Relaxed surfaces of La7Pt20B8 (I4/mmm)

Miller indices refer to the conventional cell with roughly a = 4.0 Å, c = 71.6 Å. A slab's termination, or an adsorbate's site, needn't be the most stable one. Unless it was free, the lattice is the bulk crystal's, which may come from another functional.

A (001) slab (8 B, 7 La and 20 Pt atoms), relaxed in r2SCAN with the first 25 atoms held:
35
Lattice="4.0285 0 0 0 4.0285 0 0 0 49.5566" pbc="T T F"
Pt 2.014 0 12.672
Pt 0 2.014 12.672
Pt 0 0 14.77
La 2.014 2.014 15.372
B 0 0 16.912
Pt 2.014 0 17.876
Pt 0 2.014 17.876
Pt 0 0 19.953
La 2.014 2.014 20.502
B 0 0 22.078
Pt 2.014 0 23.026
Pt 0 2.014 23.026
Pt 0 0 25.108
La 2.014 2.014 25.606
B 0 0 27.221
Pt 2.014 0 28.253
Pt 0 2.014 28.253
B 2.014 2.014 29.286
La 0 0 30.901
Pt 2.014 2.014 31.398
Pt 2.014 0 33.481
Pt 0 2.014 33.481
B 2.014 2.014 34.429
La 0 0 36.005
Pt 2.014 2.014 36.554
Pt 2.014 0 7.892
Pt 0 2.014 7.892
B 0 0 8.444
La 2.014 2.014 10.196
B 0 0 11.844
Pt 2.014 0 38.671
Pt 0 2.014 38.671
B 2.014 2.014 39.542
La 0 0 41.167
Pt 2.014 2.014 41.655

A (001) slab (16 B, 14 La and 40 Pt atoms), relaxed in r2SCAN:
70
Lattice="5.6972 0 0 0 5.6972 0 0 0 51.6547" pbc="T T F"
La 0 0 8.188
B 0 2.849 9.312
B 2.849 0 9.586
Pt 1.439 1.471 10.247
Pt 4.258 1.471 10.247
Pt 1.439 4.226 10.247
Pt 4.258 4.226 10.247
Pt 2.849 0 12.337
Pt 0 2.849 12.358
La 0 0 12.867
La 2.849 2.849 12.989
B 2.849 0 14.479
B 0 2.849 14.492
Pt 1.42 1.418 15.451
Pt 4.277 1.418 15.451
Pt 1.42 4.279 15.451
Pt 4.277 4.279 15.451
Pt 2.849 0 17.526
Pt 0 2.849 17.527
La 0 0 18.077
La 2.849 2.849 18.067
B 2.849 0 19.649
B 0 2.849 19.65
Pt 1.425 1.425 20.598
Pt 4.272 1.425 20.598
Pt 1.425 4.272 20.598
Pt 4.272 4.272 20.598
Pt 2.849 0 22.686
Pt 0 2.849 22.685
La 0 0 23.175
La 2.849 2.849 23.174
B 2.849 0 24.795
B 0 2.849 24.794
Pt 1.424 1.424 25.827
Pt 4.273 1.424 25.827
Pt 1.424 4.273 25.827
Pt 4.273 4.273 25.827
B 0 0 26.861
B 2.849 2.849 26.86
La 2.849 0 28.481
La 0 2.849 28.48
Pt 0 0 28.97
Pt 2.849 2.849 28.969
Pt 1.425 1.424 31.056
Pt 4.272 1.424 31.056
Pt 1.425 4.273 31.056
Pt 4.272 4.273 31.056
B 0 0 32.005
B 2.849 2.849 32.006
La 2.849 0 33.588
La 0 2.849 33.577
Pt 0 0 34.127
Pt 2.849 2.849 34.129
Pt 1.42 1.43 36.204
Pt 4.277 1.43 36.204
Pt 1.42 4.267 36.204
Pt 4.277 4.267 36.204
B 0 0 37.163
B 2.849 2.849 37.176
La 2.849 0 38.666
La 0 2.849 38.788
Pt 0 0 39.297
Pt 2.849 2.849 39.318
Pt 1.439 1.378 41.408
Pt 4.258 1.378 41.408
Pt 1.439 4.319 41.408
Pt 4.258 4.319 41.408
B 2.849 2.849 42.068
B 0 0 42.343
La 0 2.849 43.466

A (118) slab (32 B, 28 La and 80 Pt atoms), relaxed in r2SCAN with the first 55 atoms held:
140
Lattice="5.6972 0 0 2.8486 37.7742 0 0 0 26.2825" pbc="T T F"
Pt 2.849 11.592 11.133
Pt 4.273 25.773 11.138
Pt 7.121 25.773 11.138
B 2.849 21.338 11.229
La 5.697 12.067 11.283
B 5.697 2.919 11.377
Pt 4.273 36.22 11.456
Pt 7.121 36.22 11.456
B 5.697 31.931 11.593
La 5.697 22.841 11.704
B 2.849 13.606 11.771
Pt 1.424 9.177 11.863
Pt 4.273 9.177 11.863
Pt 2.849 23.364 11.87
La 2.849 33.478 12.082
Pt 5.697 5.818 12.294
Pt 4.273 20.005 12.301
Pt 7.121 20.005 12.301
B 5.697 15.575 12.393
La 2.849 6.341 12.46
B 5.697 35.025 12.572
Pt 4.273 30.735 12.708
Pt 7.121 30.735 12.708
B 2.849 26.263 12.787
B 5.697 7.844 12.935
La 2.849 17.115 12.881
Pt 1.424 3.408 13.026
Pt 4.273 3.408 13.026
Pt 5.697 17.589 13.031
La 5.697 27.732 13.252
Pt 2.849 0.017 13.447
Pt 1.424 14.161 13.44
Pt 4.273 14.161 13.44
Pt 2.849 28.305 13.433
La 5.697 0.591 13.628
Pt 5.697 10.733 13.849
B 5.697 20.479 13.945
Pt 4.273 24.914 13.854
Pt 7.121 24.914 13.854
La 2.849 11.207 13.999
B 2.849 2.06 14.093
Pt 4.273 35.361 14.172
Pt 7.121 35.361 14.172
B 2.849 31.071 14.308
La 2.849 21.981 14.42
B 5.697 12.747 14.486
Pt 1.424 8.318 14.579
Pt 4.273 8.318 14.579
Pt 5.697 22.505 14.586
La 5.697 32.619 14.798
Pt 2.849 4.958 15.01
Pt 4.273 19.145 15.017
Pt 7.121 19.145 15.017
B 2.849 14.716 15.109
La 5.697 5.482 15.176
Pt 2.849 29.115 7.714
La 5.697 29.58 7.807
Pt 2.849 1.857 7.998
La 5.697 2.368 8.2
Pt 1.451 15.763 8.27
Pt 4.247 15.763 8.27
Pt 5.697 12.528 8.372
La 2.849 12.842 8.391
Pt 4.251 26.855 8.514
Pt 7.143 26.855 8.514
B 2.849 30.944 8.566
Pt 4.364 37.265 8.721
Pt 7.031 37.265 8.721
B 5.697 22.467 8.845
La 2.849 23.936 8.826
B 2.849 3.685 8.92
Pt 5.697 24.474 8.944
B 2.849 17.048 9.038
B 5.697 14.474 9.134
Pt 1.368 10.19 9.249
Pt 4.329 10.19 9.249
La 5.697 34.491 9.368
Pt 2.849 6.765 9.564
La 5.697 7.363 9.649
Pt 4.304 21.124 9.607
Pt 7.09 21.124 9.607
La 5.697 18.234 9.83
B 2.849 36.429 9.847
Pt 4.244 31.728 9.928
Pt 7.151 31.728 9.928
B 2.849 8.803 10.077
Pt 2.849 18.715 10.131
B 5.697 27.233 10.084
Pt 1.428 4.309 10.296
Pt 4.269 4.309 10.296
La 2.849 28.598 10.572
Pt 5.697 0.901 10.704
Pt 5.697 29.278 10.668
La 2.849 1.448 10.898
Pt 1.414 14.918 10.851
Pt 4.283 14.918 10.851
B 5.697 25.465 15.412
Pt 4.272 29.943 15.395
Pt 7.122 29.943 15.395
B 2.849 6.97 15.648
La 5.697 16.326 15.612
B 2.849 34.606 15.584
Pt 1.424 2.524 15.651
Pt 4.274 2.524 15.651
Pt 2.849 16.694 15.79
La 2.849 26.816 16.13
Pt 1.422 13.29 16.17
Pt 4.275 13.29 16.17
Pt 5.697 27.367 16.255
Pt 2.849 36.756 16.348
Pt 4.24 23.919 16.486
Pt 7.155 23.919 16.486
B 2.849 19.166 16.625
La 5.697 37.285 16.555
B 5.697 1.076 16.736
Pt 2.849 9.846 16.751
La 5.697 10.188 16.825
B 2.849 11.853 16.828
Pt 4.323 34.076 17.007
Pt 7.071 34.076 17.007
B 5.697 30.74 17.118
Pt 1.413 7.366 17.253
Pt 4.284 7.366 17.253
La 5.697 21.116 17.285
B 2.849 22.72 17.446
B 5.697 32.49 17.471
B 5.697 14.053 17.564
Pt 4.337 18.152 17.775
Pt 7.057 18.152 17.775
La 2.849 31.625 17.825
Pt 5.697 4.062 17.891
La 2.849 4.539 17.996
B 5.697 6.071 18.032
Pt 2.849 20.766 17.971
Pt 4.332 29.225 17.967
Pt 7.062 29.225 17.967
Pt 1.448 1.67 18.191
Pt 4.249 1.67 18.191
La 2.849 15.478 18.436
Pt 5.697 15.822 18.503

A (116) slab (32 B, 28 La and 80 Pt atoms), relaxed in r2SCAN with the first 50 atoms held:
140
Lattice="5.6972 0 0 0 37.0147 0 0 0 26.5973" pbc="T T F"
B 0 5.171 11.471
Pt 1.424 11.448 11.497
Pt 4.273 11.448 11.497
La 0 30.055 11.52
B 0 17.868 11.556
Pt 2.849 30.64 11.659
Pt 1.424 0.716 11.878
Pt 4.273 0.716 11.878
La 2.849 19.439 11.929
Pt 0 19.923 12.044
Pt 0 8.129 12.173
La 2.849 8.663 12.3
Pt 1.424 27.289 12.328
Pt 4.273 27.289 12.328
B 2.849 33.463 12.329
B 0 10.197 12.664
Pt 1.424 16.534 12.704
Pt 4.273 16.534 12.704
B 0 22.872 12.744
La 0 35.042 12.704
Pt 1.424 5.78 13.079
Pt 4.273 5.78 13.079
La 2.849 24.405 13.107
B 2.849 36.621 13.078
Pt 0 24.939 13.234
Pt 0 13.146 13.363
La 2.849 13.629 13.478
Pt 1.424 32.353 13.529
Pt 4.273 32.353 13.529
Pt 2.849 2.429 13.748
La 0 3.014 13.887
B 0 15.201 13.851
Pt 1.424 21.621 13.91
Pt 4.273 21.621 13.91
B 0 27.898 13.936
B 2.849 4.513 14.243
Pt 1.424 10.79 14.268
Pt 4.273 10.79 14.268
B 2.849 17.21 14.328
La 2.849 29.397 14.292
Pt 0 29.982 14.431
Pt 1.424 0.058 14.649
Pt 4.273 0.058 14.649
La 0 18.782 14.701
Pt 2.849 19.266 14.815
Pt 2.849 7.472 14.945
La 0 8.006 15.071
Pt 1.424 26.631 15.099
Pt 4.273 26.631 15.099
B 0 32.805 15.1
Pt 0 14.45 7.744
La 2.849 14.826 7.826
Pt 1.5 33.67 8.06
Pt 4.197 33.67 8.06
Pt 2.849 3.9 8.166
La 0 4.397 8.328
B 0 16.271 8.576
Pt 1.412 22.862 8.599
Pt 4.285 22.862 8.599
La 2.849 30.728 8.608
B 0 29.31 8.719
Pt 0 31.336 8.728
Pt 1.381 12.232 8.8
Pt 4.316 12.232 8.8
B 2.849 5.78 8.959
Pt 2.849 20.487 8.981
Pt 1.509 1.613 9.092
Pt 4.188 1.613 9.092
La 0 20.168 9.075
B 2.849 18.512 9.163
Pt 2.849 8.864 9.376
La 0 9.448 9.423
B 0 33.782 9.427
Pt 1.411 28.068 9.602
Pt 4.286 28.068 9.602
La 2.849 35.859 9.638
B 2.849 10.923 9.777
Pt 1.41 17.149 9.909
Pt 4.287 17.149 9.909
B 2.849 23.582 10.025
La 0 25.2 10.114
B 0 0.801 10.265
Pt 1.427 6.486 10.291
Pt 4.27 6.486 10.291
Pt 2.849 25.641 10.329
Pt 2.849 13.844 10.564
La 0 14.185 10.698
Pt 1.452 33.011 10.785
Pt 4.245 33.011 10.785
Pt 0 3.122 10.955
La 2.849 3.682 11.105
B 2.849 15.851 11.062
Pt 1.422 22.287 11.225
Pt 4.275 22.287 11.225
B 2.849 28.576 11.191
La 2.849 34.445 15.222
B 2.849 9.529 15.415
Pt 1.422 15.902 15.357
Pt 4.275 15.902 15.357
B 2.849 22.179 15.576
Pt 1.423 5.088 15.764
Pt 4.274 5.088 15.764
La 0 23.769 15.879
Pt 2.849 24.237 16.029
B 0 36.358 16.056
Pt 2.849 12.433 16.269
Pt 1.444 31.744 16.36
Pt 4.253 31.744 16.36
La 0 12.805 16.542
Pt 0 1.608 16.672
Pt 1.413 20.937 16.721
Pt 4.284 20.937 16.721
B 2.849 14.423 16.788
B 2.849 27.185 16.803
La 2.849 2.19 16.88
B 0 3.71 16.962
Pt 1.412 10.011 17.002
Pt 4.285 10.011 17.002
La 0 28.579 17.142
B 0 16.546 17.168
Pt 2.849 29.273 17.18
B 2.849 32.812 17.522
Pt 1.476 35.988 17.48
Pt 4.221 35.988 17.48
La 2.849 18.089 17.6
Pt 0 18.581 17.606
Pt 1.371 25.858 17.767
Pt 4.327 25.858 17.767
Pt 0 6.768 17.872
B 0 8.778 17.873
La 2.849 7.269 17.961
Pt 1.428 15.294 18.044
Pt 4.269 15.294 18.044
B 0 21.698 18.044
B 2.849 34.44 17.983
La 0 33.548 18.262
Pt 1.449 4.423 18.365
Pt 4.249 4.423 18.365
La 2.849 23.12 18.676
Pt 0 23.596 18.795

A (112) slab (32 B, 28 La and 80 Pt atoms), relaxed in r2SCAN with the first 56 atoms held:
140
Lattice="5.6972 0 0 0 36.1272 0 0 0 27.5245" pbc="T T F"
Pt 2.849 3.836 11.542
La 0 4.436 11.59
Pt 1.424 22.601 11.598
Pt 4.273 22.601 11.598
B 2.849 5.972 11.711
Pt 2.849 9.003 11.951
La 0 9.55 11.994
Pt 1.424 27.734 12.004
Pt 4.273 27.734 12.004
B 2.849 11.121 12.118
Pt 2.849 14.142 12.357
La 0 14.638 12.396
Pt 1.424 32.923 12.414
Pt 4.273 32.923 12.414
B 2.849 16.248 12.524
B 0 18.307 12.687
Pt 1.424 1.632 12.796
Pt 4.273 1.632 12.796
La 2.849 19.917 12.814
Pt 0 20.413 12.853
B 0 23.434 13.092
Pt 1.424 6.821 13.207
Pt 4.273 6.821 13.207
La 2.849 25.005 13.216
Pt 0 25.552 13.26
B 0 28.583 13.499
Pt 1.424 11.954 13.613
Pt 4.273 11.954 13.613
La 2.849 30.119 13.621
Pt 0 30.719 13.668
B 0 33.611 13.897
Pt 1.424 17.165 14.025
Pt 4.273 17.165 14.025
La 2.849 35.229 14.025
B 0 0.719 14.153
Pt 0 3.611 14.382
La 2.849 4.211 14.429
Pt 1.424 22.376 14.437
Pt 4.273 22.376 14.437
B 0 5.747 14.551
Pt 0 8.778 14.79
La 2.849 9.326 14.834
Pt 1.424 27.51 14.843
Pt 4.273 27.51 14.843
B 0 10.896 14.958
Pt 0 13.918 15.197
La 2.849 14.413 15.236
Pt 1.424 32.698 15.254
Pt 4.273 32.698 15.254
B 0 16.024 15.364
B 2.849 18.082 15.526
Pt 1.424 1.408 15.636
Pt 4.273 1.408 15.636
La 0 19.692 15.654
Pt 2.849 20.188 15.693
B 2.849 23.209 15.932
La 2.849 30.438 7.846
Pt 0 31.236 7.977
Pt 1.433 12.397 8.14
Pt 4.264 12.397 8.14
B 0 29.21 8.139
La 2.849 35.76 8.238
Pt 0 4.14 8.681
B 0 34.901 8.688
B 0 0.429 8.842
La 2.849 4.812 8.776
Pt 1.415 22.801 8.921
Pt 4.282 22.801 8.921
B 0 6.13 9.146
Pt 0 9.224 9.081
La 2.849 9.86 9.052
Pt 1.404 28.119 9.223
Pt 4.293 28.119 9.223
B 0 11.297 9.296
Pt 0 14.519 9.278
Pt 1.392 33.385 9.284
Pt 4.305 33.385 9.284
La 2.849 14.796 9.418
Pt 1.388 1.82 9.676
Pt 4.31 1.82 9.676
Pt 2.849 20.522 9.739
La 0 20.237 9.838
B 0 16.365 10.006
La 0 25.302 10.131
B 2.849 18.589 10.173
B 2.849 23.717 10.244
Pt 1.417 7.061 10.349
Pt 4.28 7.061 10.349
Pt 2.849 25.801 10.269
B 2.849 28.9 10.71
Pt 2.849 31.098 10.664
La 0 30.42 10.792
B 2.849 33.385 10.829
Pt 1.422 12.168 10.851
Pt 4.275 12.168 10.851
B 2.849 1.498 11.168
Pt 1.425 17.392 11.19
Pt 4.272 17.392 11.19
La 0 35.446 11.409
Pt 1.422 6.595 15.951
Pt 4.275 6.595 15.951
La 0 24.785 16.053
Pt 2.849 25.292 16.114
Pt 1.422 11.74 16.415
Pt 4.275 11.74 16.415
B 2.849 28.273 16.424
Pt 1.414 17.015 16.72
Pt 4.283 17.015 16.72
La 0 29.788 16.742
Pt 2.849 30.358 16.675
B 2.849 32.947 16.804
B 2.849 0.925 17.14
La 0 34.975 17.133
B 2.849 5.512 17.328
Pt 1.416 22.111 17.317
Pt 4.281 22.111 17.317
Pt 2.849 3.432 17.401
La 0 3.929 17.505
B 2.849 10.78 17.581
Pt 1.367 27.114 17.596
Pt 4.33 27.114 17.596
La 0 9.113 17.771
Pt 2.849 8.78 17.91
Pt 1.357 32.429 18.064
Pt 4.34 32.429 18.064
Pt 2.849 13.308 18.23
La 0 14.174 18.23
B 0 17.759 18.339
Pt 1.364 1.192 18.489
Pt 4.333 1.192 18.489
B 0 23.072 18.499
Pt 1.412 6.455 18.617
Pt 4.285 6.455 18.617
La 2.849 19.483 18.611
Pt 0 19.832 18.569
La 2.849 24.571 18.91
Pt 0 25.053 18.966
B 2.849 15.127 19.078
Pt 1.481 16.637 19.411
Pt 4.216 16.637 19.411
